Relaxed surfaces of CaScS2 (R-3m)

Miller indices refer to the conventional cell with roughly a = 3.8 Å, c = 19.1 Å. A slab's termination, or an adsorbate's site, needn't be the most stable one. Unless it was free, the lattice is the bulk crystal's, which may come from another functional.

A (10-14) slab with S8Sc4 beyond the crystal's formula (Ca6S20Sc10), relaxed in r2SCAN:
36
Lattice="7.6147 0 0 0 7.7289 0 0 0 26.0033" pbc="T T F"
S 0.023 4.503 7.172
S 3.73 4.384 7.479
Ca 1.753 2.329 7.561
S 3.737 0.13 7.656
S 7.599 0.16 7.715
Sc 5.738 6.043 7.736
Sc 1.854 6.088 7.785
Sc 3.825 0.232 10.236
Ca 3.876 3.99 10.194
S 5.713 6.11 10.231
Sc 7.591 0.247 10.269
S 1.913 6.118 10.276
S 1.91 2.004 10.361
S 5.716 1.957 10.431
S 0.002 0.16 12.95
S 3.798 0.181 12.876
Sc 1.904 1.989 13.002
Sc 5.711 1.989 13.002
Ca 1.904 5.853 13.002
Ca 5.711 5.853 13.002
S 0.009 3.797 13.128
S 3.806 3.817 13.053
S 1.898 1.974 15.642
S 5.706 2.02 15.572
Sc 3.831 3.731 15.734
S 1.895 5.588 15.728
Sc 7.597 3.746 15.767
S 5.709 5.597 15.772
Ca 7.546 7.717 15.809
Sc 1.954 5.619 18.219
S 0.071 3.848 18.347
S 3.823 3.818 18.288
Sc 5.684 5.663 18.267
Ca 2.055 1.649 18.442
S 0.078 7.323 18.524
S 3.785 7.203 18.831
